Relaxed structures: amorphous Sc0.6Al0.4O0.91N0.39 on GaN

The learned potential PET-MAD made the insulator by melting and quenching. DFT then relaxed each cell, the stacks only partly.

A periodic stack with two interfaces, and hydrogen caps where the channel is cut (Al21Ga120H18N143O54Sc32), relaxed in r2SCAN:
388
Lattice="9.5674 5.5237 0 -9.5674 5.5237 0 0 0 46.244" pbc="T T T"
Ga -1.57 2.704 0.002
Ga 0.007 5.526 0.017
Ga -4.788 8.25 0.026
Ga 3.206 5.459 0.074
Ga 6.424 5.469 0.067
Ga 0.058 11.003 0.072
N 0.037 1.807 0.629
N -4.763 4.527 0.647
N -1.592 4.562 0.613
N 1.585 4.553 0.638
N -6.372 7.283 0.598
N -3.169 7.317 0.57
N 1.657 10.073 0.608
N 4.817 4.559 0.669
N 3.191 7.304 0.651
N 6.411 7.318 0.661
N 0.012 7.351 0.674
N -1.541 10.097 0.691
Ga -3.187 1.84 2.595
Ga 0.004 1.841 2.592
Ga -7.957 4.595 2.576
Ga -4.784 4.595 2.584
Ga -1.598 4.599 2.579
Ga 1.589 4.596 2.592
Ga 4.79 4.599 2.614
Ga -6.381 7.348 2.569
Ga -3.182 7.359 2.563
Ga 0.001 7.369 2.599
Ga 3.189 7.363 2.593
Ga -1.587 10.121 2.613
N 0 0 3.237
N -4.784 2.762 3.237
N -1.595 2.762 3.237
N 1.595 2.762 3.237
N 4.784 2.762 3.237
N -6.378 5.524 3.237
N -3.189 5.524 3.237
N 0 5.524 3.237
N 3.189 5.524 3.237
N 6.378 5.524 3.237
N -1.595 8.286 3.237
N 1.595 8.286 3.237
Ga 0 0 5.194
Ga -4.784 2.762 5.194
Ga -1.595 2.762 5.194
Ga 1.595 2.762 5.194
Ga 4.784 2.762 5.194
Ga -6.378 5.524 5.194
Ga -3.189 5.524 5.194
Ga 0 5.524 5.194
Ga 3.189 5.524 5.194
Ga 6.378 5.524 5.194
Ga -1.595 8.286 5.194
Ga 1.595 8.286 5.194
N -3.189 1.841 5.835
N 0 1.841 5.835
N 3.189 1.841 5.835
N -7.973 4.603 5.835
N -4.784 4.603 5.835
N -1.595 4.603 5.835
N 1.595 4.603 5.835
N 4.784 4.603 5.835
N 7.973 4.603 5.835
N -3.189 7.365 5.835
N 0 7.365 5.835
N 3.189 7.365 5.835
Ga -3.189 1.841 7.792
Ga 0 1.841 7.792
Ga 3.189 1.841 7.792
Ga -7.973 4.603 7.792
Ga -4.784 4.603 7.792
Ga -1.595 4.603 7.792
Ga 1.595 4.603 7.792
Ga 4.784 4.603 7.792
Ga 7.973 4.603 7.792
Ga -3.189 7.365 7.792
Ga 0 7.365 7.792
Ga 3.189 7.365 7.792
N 0 0 8.432
N -4.784 2.762 8.432
N -1.595 2.762 8.432
N 1.595 2.762 8.432
N 4.784 2.762 8.432
N -6.378 5.524 8.432
N -3.189 5.524 8.432
N 0 5.524 8.432
N 3.189 5.524 8.432
N 6.378 5.524 8.432
N -1.595 8.286 8.432
N 1.595 8.286 8.432
Ga 0 0 10.389
Ga -4.784 2.762 10.389
Ga -1.595 2.762 10.389
Ga 1.595 2.762 10.389
Ga 4.784 2.762 10.389
Ga -6.378 5.524 10.389
Ga -3.189 5.524 10.389
Ga 0 5.524 10.389
Ga 3.189 5.524 10.389
Ga 6.378 5.524 10.389
Ga -1.595 8.286 10.389
Ga 1.595 8.286 10.389
N -3.189 1.841 11.029
N 0 1.841 11.029
N 3.189 1.841 11.029
N -7.973 4.603 11.029
N -4.784 4.603 11.029
N -1.595 4.603 11.029
N 1.595 4.603 11.029
N 4.784 4.603 11.029
N 7.973 4.603 11.029
N -3.189 7.365 11.029
N 0 7.365 11.029
N 3.189 7.365 11.029
H -3.189 1.841 12.049
H 0 1.841 12.049
H 3.189 1.841 12.049
H -7.973 4.603 12.049
H -1.595 4.603 12.049
H 4.784 4.603 12.049
H -3.189 7.365 12.049
H 0 7.365 12.049
H 3.189 7.365 12.049
H -3.189 1.841 16.009
H 0 1.841 16.009
H 3.189 1.841 16.009
H -7.973 4.603 16.009
H -1.595 4.603 16.009
H 4.784 4.603 16.009
H -3.189 7.365 16.009
H 0 7.365 16.009
H 3.189 7.365 16.009
N -3.189 1.841 17.029
N 0 1.841 17.029
N 3.189 1.841 17.029
N -7.973 4.603 17.029
N -4.784 4.603 17.029
N -1.595 4.603 17.029
N 1.595 4.603 17.029
N 4.784 4.603 17.029
N 7.973 4.603 17.029
N -3.189 7.365 17.029
N 0 7.365 17.029
N 3.189 7.365 17.029
Ga 0 0 17.669
Ga -4.784 2.762 17.669
Ga -1.595 2.762 17.669
Ga 1.595 2.762 17.669
Ga 4.784 2.762 17.669
Ga -6.378 5.524 17.669
Ga -3.189 5.524 17.669
Ga 0 5.524 17.669
Ga 3.189 5.524 17.669
Ga 6.378 5.524 17.669
Ga -1.595 8.286 17.669
Ga 1.595 8.286 17.669
N 0 0 19.626
N -4.784 2.762 19.626
N -1.595 2.762 19.626
N 1.595 2.762 19.626
N 4.784 2.762 19.626
N -6.378 5.524 19.626
N -3.189 5.524 19.626
N 0 5.524 19.626
N 3.189 5.524 19.626
N 6.378 5.524 19.626
N -1.595 8.286 19.626
N 1.595 8.286 19.626
Ga -3.189 1.841 20.266
Ga 0 1.841 20.266
Ga 3.189 1.841 20.266
Ga -7.973 4.603 20.266
Ga -4.784 4.603 20.266
Ga -1.595 4.603 20.266
Ga 1.595 4.603 20.266
Ga 4.784 4.603 20.266
Ga 7.973 4.603 20.266
Ga -3.189 7.365 20.266
Ga 0 7.365 20.266
Ga 3.189 7.365 20.266
N -3.189 1.841 22.223
N 0 1.841 22.223
N 3.189 1.841 22.223
N -7.973 4.603 22.223
N -4.784 4.603 22.223
N -1.595 4.603 22.223
N 1.595 4.603 22.223
N 4.784 4.603 22.223
N 7.973 4.603 22.223
N -3.189 7.365 22.223
N 0 7.365 22.223
N 3.189 7.365 22.223
Ga 0 0 22.863
Ga -4.784 2.762 22.863
Ga -1.595 2.762 22.863
Ga 1.595 2.762 22.863
Ga 4.784 2.762 22.863
Ga -6.378 5.524 22.863
Ga -3.189 5.524 22.863
Ga 0 5.524 22.863
Ga 3.189 5.524 22.863
Ga 6.378 5.524 22.863
Ga -1.595 8.286 22.863
Ga 1.595 8.286 22.863
N 0 0 24.82
N -4.784 2.762 24.82
N -1.595 2.762 24.82
N 1.595 2.762 24.82
N 4.784 2.762 24.82
N -6.378 5.524 24.82
N -3.189 5.524 24.82
N 0 5.524 24.82
N 3.189 5.524 24.82
N 6.378 5.524 24.82
N -1.595 8.286 24.82
N 1.595 8.286 24.82
Ga 4.775 4.602 25.444
Ga 0.002 7.37 25.436
Ga -0.001 1.848 25.479
Ga 3.177 1.848 25.48
Ga -3.195 1.863 25.464
Ga -7.979 4.615 25.451
Ga -4.781 4.606 25.514
Ga -1.601 4.613 25.478
Ga 1.587 4.604 25.475
Ga -3.19 7.357 25.496
Ga 3.193 7.381 25.466
Ga -1.585 10.131 25.459
N 0.004 7.438 27.348
N -3.216 1.909 27.415
N -0.018 1.89 27.437
N 3.139 1.89 27.448
N 1.574 4.643 27.422
N 4.749 4.632 27.396
N -8.012 4.68 27.385
N -1.611 4.652 27.408
N 7.972 4.655 27.412
N 3.173 7.438 27.417
N -4.815 4.638 27.491
N -3.204 7.383 27.467
Ga 6.354 5.564 27.915
Ga -1.598 2.834 28.044
Ga 4.754 2.79 28.042
Ga -6.435 5.568 28.045
Ga 3.16 5.589 27.99
Ga -1.58 8.315 28.013
Ga 1.557 8.376 27.985
Ga -0.01 0.066 28.1
Ga 1.54 2.825 28.12
Ga -0.03 5.616 28.065
Ga -4.808 2.794 28.182
Ga -3.183 5.522 28.218
O 6.315 5.669 29.774
O -1.413 8.412 29.847
O -1.71 2.753 29.909
O 4.623 2.843 29.902
O -6.608 5.592 29.933
O 3.131 5.805 29.854
N -0.055 5.858 29.886
O 1.661 8.597 29.864
O 0.081 0.087 29.97
O 1.44 2.935 30.014
N -3.177 5.437 30.116
N 4.745 8.15 30.18
Al -3.122 1.803 30.464
Al 2.922 7.515 30.631
Sc -5.037 4.747 30.928
Sc 1.462 4.929 30.938
Al -1.462 5.241 30.899
Al -8.115 4.772 31.027
Sc 4.825 4.778 31.047
Al -0.062 7.577 31.003
Sc -1.564 10.116 30.98
Sc 3.048 2.096 31.095
Sc -3.329 7.402 31.122
Sc -0.185 2.043 31.555
O 6.375 3.771 31.777
O 7.555 6.633 31.765
N 1.63 6.826 31.831
O 1.591 0.953 32.036
O 3.093 4.042 32.027
O -0.366 4.137 32.048
N -1.551 6.76 31.97
O -5.062 6.557 32.099
N 0.073 9.4 32.064
N -6.426 3.939 32.345
N 4.967 6.023 32.714
Sc 4.187 7.838 33.267
Al 1.411 7.207 33.545
Al 3.582 5.016 33.595
Sc -6.741 5.576 33.607
Sc 6.972 6.642 33.673
Al -1.697 6.992 33.718
N -0.725 2.187 33.901
Al -0.588 4.013 33.894
Al -0.087 9.603 33.907
O -3.728 2.803 34.239
N 2.905 6.682 34.419
N -0.069 7.699 34.499
O -2.861 8.031 34.515
O 7.961 4.98 34.595
N -1.724 5.35 34.627
N 3.372 3.618 34.744
O -8.489 5.212 34.651
O 0.747 4.737 34.965
Sc -3.615 4.617 35.162
Sc -4.786 7.863 35.224
N -5.408 5.769 35.267
Sc -0.087 1.224 35.55
Al -0.281 6.091 35.576
Al -2.301 9.257 35.739
Al 2.073 3.951 35.963
Sc 3.04 7.006 36.394
O 5.672 3.556 36.578
O 1.189 2.535 36.678
O -1.464 1.96 36.978
O 2.339 8.752 36.969
N -3.951 4.24 37.13
Sc -5.953 4.816 37.133
O 2.639 5.158 37.23
O -0.001 6.355 37.238
N -1.295 9.317 37.254
O 4.734 6.718 37.463
Sc -3.272 2.43 37.81
Sc 0.382 8.537 37.951
Sc -0.114 2.797 38.268
Sc -3.014 9.037 38.381
Al 3.783 5.616 38.546
Al -3.488 5.366 38.623
Al -0.353 5.648 38.837
N -1.828 4.436 39.039
O -5.301 5.447 39.04
O -3.006 7.063 39.024
O 4.779 4.425 39.324
O 0.851 4.376 39.374
N 1.244 9.793 39.581
N -0.115 7.205 39.733
O -0.729 1.681 39.801
O -3.716 2.429 39.831
O 3.168 6.752 39.849
O -2.17 9.647 40.261
Sc -6.768 5.17 40.466
Sc -1.951 3.128 40.622
Sc -0.357 10.814 40.624
Sc -1.889 7.648 40.717
Sc 1.412 7.959 40.733
Al 4.423 7.66 40.804
Sc 5.209 4.39 41.224
Sc 1.373 4.66 41.28
N -8.142 6.018 41.889
O -3.659 8.187 41.89
N 3.448 8.984 41.866
O -0.237 3.599 42.047
O 3.176 3.971 42.011
O 4.928 6.398 42.032
O 0.143 8.872 42.224
O 1.4 6.452 42.275
O -3.152 3.584 42.36
O 8.139 6.016 42.421
O -1.555 6.478 42.415
Sc 0.302 1.73 43.071
Sc 1.738 9.987 43.228
Al -4.768 4.07 43.406
Sc -1.53 4.601 43.376
Sc 3.19 6.946 43.396
Sc 6.463 7.153 43.382
Al -0.05 7.326 43.397
Sc -3.171 7.396 43.574
Al 3.213 3.579 43.736
Al -1.363 10.226 43.722
O 1.745 2.727 44.323
O -6.138 5.019 44.297
O -3.395 5.353 44.3
N -1.483 8.441 44.297
O -1.479 2.696 44.381
O 4.654 2.76 44.405
O -9.399 5.432 44.424
O 1.564 8.036 44.36
N 4.797 7.989 44.352
O 3.214 5.224 44.471
O 6.741 5.454 44.49
O -0.221 5.752 44.457
Ga -6.305 5.428 46.136
Ga 1.612 2.718 46.208
Ga -3.209 5.442 46.227
Ga 1.605 8.216 46.238
Ga 4.801 8.198 46.208
Ga -1.542 8.284 46.185

A periodic stack with two interfaces, and hydrogen caps where the channel is cut (Al21Ga120H18N143O54Sc32), relaxed in r2SCAN:
388
Lattice="9.5674 5.5237 0 -9.5674 5.5237 0 0 0 46.3349" pbc="T T T"
Ga -0.032 0.018 0.023
Ga 0.033 5.475 0.029
Ga -4.744 8.242 0.016
Ga -1.617 8.244 0.013
Ga -1.596 2.765 0.108
Ga 1.569 8.267 0.086
N -3.235 1.868 0.624
N -7.972 4.631 0.604
N -4.785 4.584 0.642
N 4.794 4.591 0.576
N 7.939 4.582 0.622
N -0.022 7.323 0.646
N 3.172 7.33 0.631
N 0.011 1.84 0.651
N -1.582 4.603 0.666
N 1.606 4.554 0.654
N -6.334 7.338 0.675
N -3.17 7.317 0.672
Ga 0.01 1.845 2.596
Ga -7.968 4.617 2.582
Ga -4.784 4.599 2.58
Ga -1.595 4.609 2.608
Ga 1.598 4.593 2.59
Ga 4.786 4.601 2.568
Ga 7.964 4.601 2.584
Ga -6.374 7.361 2.595
Ga -3.188 7.356 2.602
Ga -0.007 7.356 2.601
Ga 3.196 7.36 2.583
Ga 6.363 7.371 2.579
N 0 0 3.237
N -4.784 2.762 3.237
N -1.595 2.762 3.237
N 1.595 2.762 3.237
N 4.784 2.762 3.237
N -6.378 5.524 3.237
N -3.189 5.524 3.237
N 0 5.524 3.237
N 3.189 5.524 3.237
N 6.378 5.524 3.237
N -1.595 8.286 3.237
N 1.595 8.286 3.237
Ga 0 0 5.194
Ga -4.784 2.762 5.194
Ga -1.595 2.762 5.194
Ga 1.595 2.762 5.194
Ga 4.784 2.762 5.194
Ga -6.378 5.524 5.194
Ga -3.189 5.524 5.194
Ga 0 5.524 5.194
Ga 3.189 5.524 5.194
Ga 6.378 5.524 5.194
Ga -1.595 8.286 5.194
Ga 1.595 8.286 5.194
N -3.189 1.841 5.835
N 0 1.841 5.835
N 3.189 1.841 5.835
N -7.973 4.603 5.835
N -4.784 4.603 5.835
N -1.595 4.603 5.835
N 1.595 4.603 5.835
N 4.784 4.603 5.835
N 7.973 4.603 5.835
N -3.189 7.365 5.835
N 0 7.365 5.835
N 3.189 7.365 5.835
Ga -3.189 1.841 7.792
Ga 0 1.841 7.792
Ga 3.189 1.841 7.792
Ga -7.973 4.603 7.792
Ga -4.784 4.603 7.792
Ga -1.595 4.603 7.792
Ga 1.595 4.603 7.792
Ga 4.784 4.603 7.792
Ga 7.973 4.603 7.792
Ga -3.189 7.365 7.792
Ga 0 7.365 7.792
Ga 3.189 7.365 7.792
N 0 0 8.432
N -4.784 2.762 8.432
N -1.595 2.762 8.432
N 1.595 2.762 8.432
N 4.784 2.762 8.432
N -6.378 5.524 8.432
N -3.189 5.524 8.432
N 0 5.524 8.432
N 3.189 5.524 8.432
N 6.378 5.524 8.432
N -1.595 8.286 8.432
N 1.595 8.286 8.432
Ga 0 0 10.389
Ga -4.784 2.762 10.389
Ga -1.595 2.762 10.389
Ga 1.595 2.762 10.389
Ga 4.784 2.762 10.389
Ga -6.378 5.524 10.389
Ga -3.189 5.524 10.389
Ga 0 5.524 10.389
Ga 3.189 5.524 10.389
Ga 6.378 5.524 10.389
Ga -1.595 8.286 10.389
Ga 1.595 8.286 10.389
N -3.189 1.841 11.029
N 0 1.841 11.029
N 3.189 1.841 11.029
N -7.973 4.603 11.029
N -4.784 4.603 11.029
N -1.595 4.603 11.029
N 1.595 4.603 11.029
N 4.784 4.603 11.029
N 7.973 4.603 11.029
N -3.189 7.365 11.029
N 0 7.365 11.029
N 3.189 7.365 11.029
H -3.189 1.841 12.049
H 0 1.841 12.049
H 3.189 1.841 12.049
H -7.973 4.603 12.049
H -1.595 4.603 12.049
H 4.784 4.603 12.049
H -3.189 7.365 12.049
H 0 7.365 12.049
H 3.189 7.365 12.049
H -3.189 1.841 16.009
H 0 1.841 16.009
H 3.189 1.841 16.009
H -7.973 4.603 16.009
H -1.595 4.603 16.009
H 4.784 4.603 16.009
H -3.189 7.365 16.009
H 0 7.365 16.009
H 3.189 7.365 16.009
N -3.189 1.841 17.029
N 0 1.841 17.029
N 3.189 1.841 17.029
N -7.973 4.603 17.029
N -4.784 4.603 17.029
N -1.595 4.603 17.029
N 1.595 4.603 17.029
N 4.784 4.603 17.029
N 7.973 4.603 17.029
N -3.189 7.365 17.029
N 0 7.365 17.029
N 3.189 7.365 17.029
Ga 0 0 17.669
Ga -4.784 2.762 17.669
Ga -1.595 2.762 17.669
Ga 1.595 2.762 17.669
Ga 4.784 2.762 17.669
Ga -6.378 5.524 17.669
Ga -3.189 5.524 17.669
Ga 0 5.524 17.669
Ga 3.189 5.524 17.669
Ga 6.378 5.524 17.669
Ga -1.595 8.286 17.669
Ga 1.595 8.286 17.669
N 0 0 19.626
N -4.784 2.762 19.626
N -1.595 2.762 19.626
N 1.595 2.762 19.626
N 4.784 2.762 19.626
N -6.378 5.524 19.626
N -3.189 5.524 19.626
N 0 5.524 19.626
N 3.189 5.524 19.626
N 6.378 5.524 19.626
N -1.595 8.286 19.626
N 1.595 8.286 19.626
Ga -3.189 1.841 20.266
Ga 0 1.841 20.266
Ga 3.189 1.841 20.266
Ga -7.973 4.603 20.266
Ga -4.784 4.603 20.266
Ga -1.595 4.603 20.266
Ga 1.595 4.603 20.266
Ga 4.784 4.603 20.266
Ga 7.973 4.603 20.266
Ga -3.189 7.365 20.266
Ga 0 7.365 20.266
Ga 3.189 7.365 20.266
N -3.189 1.841 22.223
N 0 1.841 22.223
N 3.189 1.841 22.223
N -7.973 4.603 22.223
N -4.784 4.603 22.223
N -1.595 4.603 22.223
N 1.595 4.603 22.223
N 4.784 4.603 22.223
N 7.973 4.603 22.223
N -3.189 7.365 22.223
N 0 7.365 22.223
N 3.189 7.365 22.223
Ga 0 0 22.863
Ga -4.784 2.762 22.863
Ga -1.595 2.762 22.863
Ga 1.595 2.762 22.863
Ga 4.784 2.762 22.863
Ga -6.378 5.524 22.863
Ga -3.189 5.524 22.863
Ga 0 5.524 22.863
Ga 3.189 5.524 22.863
Ga 6.378 5.524 22.863
Ga -1.595 8.286 22.863
Ga 1.595 8.286 22.863
N 0 0 24.82
N -4.784 2.762 24.82
N -1.595 2.762 24.82
N 1.595 2.762 24.82
N 4.784 2.762 24.82
N -6.378 5.524 24.82
N -3.189 5.524 24.82
N 0 5.524 24.82
N 3.189 5.524 24.82
N 6.378 5.524 24.82
N -1.595 8.286 24.82
N 1.595 8.286 24.82
Ga 1.585 4.601 25.449
Ga 4.793 4.606 25.434
Ga -6.372 7.367 25.442
Ga -3.181 1.84 25.504
Ga 0.002 1.842 25.462
Ga -7.981 4.614 25.498
Ga -4.792 4.603 25.484
Ga -1.59 4.6 25.462
Ga 7.964 4.599 25.485
Ga -3.181 7.37 25.454
Ga -0.002 7.372 25.472
Ga 3.191 7.382 25.475
N 0.031 1.865 27.407
N 3.232 1.876 27.37
N -4.803 4.629 27.443
N -1.584 4.615 27.417
N 1.572 4.607 27.386
N 4.787 4.621 27.36
N 7.933 4.587 27.428
N -3.169 7.375 27.403
N 0.006 7.397 27.415
N 3.194 7.414 27.443
N -3.138 1.846 27.471
N -8.01 4.657 27.484
Ga 3.183 5.541 27.918
Ga 1.641 2.761 28.015
Ga 4.819 2.797 27.983
Ga -3.179 5.532 27.974
Ga -1.531 2.791 28.085
Ga 6.344 5.513 28.125
Ga -6.393 5.602 28.096
Ga 0.006 5.559 28.071
Ga 9.461 5.58 28.097
Ga -1.592 8.273 28.132
Ga 1.589 8.319 28.064
Ga -4.747 2.776 28.172
O 3.202 5.326 29.73
O 1.974 2.763 29.855
O -1.069 2.988 29.93
O -3.086 5.617 29.882
O -4.616 8.322 29.897
N -4.542 2.883 30.018
N 9.147 5.645 30.006
N 0.077 5.683 29.964
N -6.445 5.806 30.014
O 1.341 8.481 29.965
N 6.188 5.34 30.05
N -1.624 8.212 30.088
Al -1.79 10.01 30.602
Sc -4.809 4.744 30.727
Sc -8.172 4.909 30.652
Al 0.067 7.379 30.712
Al 3.5 2.079 30.781
Sc 1.693 4.513 30.751
Al 4.512 4.746 30.772
Al -3.106 7.194 30.827
Al 5.816 7.006 30.902
Sc -1.34 4.72 31.025
Al -0.753 1.646 31.088
O -4.675 6.741 31.833
N 3.346 3.662 32.027
N 4.423 6.347 31.961
N -2.336 1.822 32.117
O -2.021 6.366 32.097
O 0.66 1.473 32.25
O -1.498 9.855 32.343
O 0.322 4.354 32.435
Sc 2.993 7.933 32.385
N 0.875 7.2 32.46
O -5.222 4.108 32.6
O 1.583 9.894 32.588
Sc -3.832 2.781 33.513
Sc 1.656 3.061 33.515
Sc 4.068 5.17 33.549
Al -8.383 5.836 33.508
Sc -0.042 8.8 33.511
Al 0.685 5.726 33.621
Sc 7.529 5.811 33.641
Sc -5.223 6 33.691
Sc -2.229 6.299 34.094
O 3.876 7.577 34.188
O -3.075 4.465 34.288
N -7.053 6.673 34.414
O 5.864 4.874 34.472
N 2.25 5.19 34.531
O -0.184 10.786 34.46
O -3.992 7.123 34.726
O -1.503 8.162 34.789
O -2.619 1.869 34.877
N -0.538 5.633 35.108
N 0.464 2.918 35.273
O 1.06 8.412 35.311
Sc -1.472 3.548 35.45
Sc -3.256 8.781 35.553
Sc 2.741 7.137 35.838
Al 1.675 1.732 36.065
Al -0.115 7.176 36.184
Sc 1.379 4.553 36.31
Sc 0.007 10.008 36.448
Sc 6.344 6.685 36.69
O 7.702 5.21 36.844
O 2.68 2.954 36.955
O 4.381 6.728 37.002
N 1.343 6.414 37.157
N 0.926 0.631 37.348
O -2.167 2.854 37.272
O 5.58 3.283 37.384
N -0.748 8.309 37.52
Al 4.007 2.983 38.142
Sc -0.831 1.19 38.504
Sc -2.266 9.31 38.477
O 6.501 6.368 38.935
Sc 0.808 7.64 38.885
Sc -7.407 6.008 39.025
Sc 4.386 6.397 38.999
O -5.589 6.985 39.105
Sc -2.845 3.463 39.183
O 3.737 4.374 39.221
O -4.707 2.89 39.54
O 8.627 5.014 39.538
N 1.768 9.609 39.593
O -0.974 2.835 39.679
O 2.636 6.969 39.79
O -2.782 5.306 39.866
O 6.28 3.646 40.256
O 0.888 1.047 40.519
N -0.045 6.7 40.521
Sc 3.278 8.767 40.699
Sc -4.466 6.284 40.908
Al 0.512 10.289 40.869
Sc 4.439 3.775 41.035
Sc 7.083 5.412 40.954
Al -1.566 5.867 41.063
Sc 1.652 6.081 41.272
Sc -0.092 2.705 41.404
O 5.082 5.614 41.7
O -0.962 9.946 41.906
O -5.055 4.58 41.953
N -5.502 7.583 42.023
O -1.601 1.484 42.138
O 1.56 4.228 42.061
O -1.243 4.399 42.111
O -2.726 6.808 42.055
O 2.906 7.377 42.359
O 1.55 9.658 42.369
Sc 4.496 6.468 43.424
Al 2.591 8.705 43.494
Sc -0.233 9.329 43.561
Al -4.681 4.627 43.697
Al -3.053 7.196 43.734
Al -6.11 7.375 43.71
Al -1.701 1.171 43.844
Al 1.676 4.318 43.831
Al -1.499 4.461 43.834
N 4.334 8.48 44.324
N 1.973 2.656 44.427
N -3.06 5.377 44.379
O 3.03 5.421 44.427
O -6.032 5.651 44.426
O 6.321 5.984 44.433
O 0.094 5.057 44.499
O 9.102 5.593 44.528
O -4.522 7.936 44.522
O -1.708 8.142 44.465
O -1.582 2.806 44.553
O 1.302 8.39 44.618
Ga 4.713 8.305 46.211
Ga 1.648 2.687 46.253
Ga -6.34 5.535 46.309
Ga -3.186 5.482 46.316
Ga 3.16 5.482 46.327
Ga 6.364 5.555 46.289
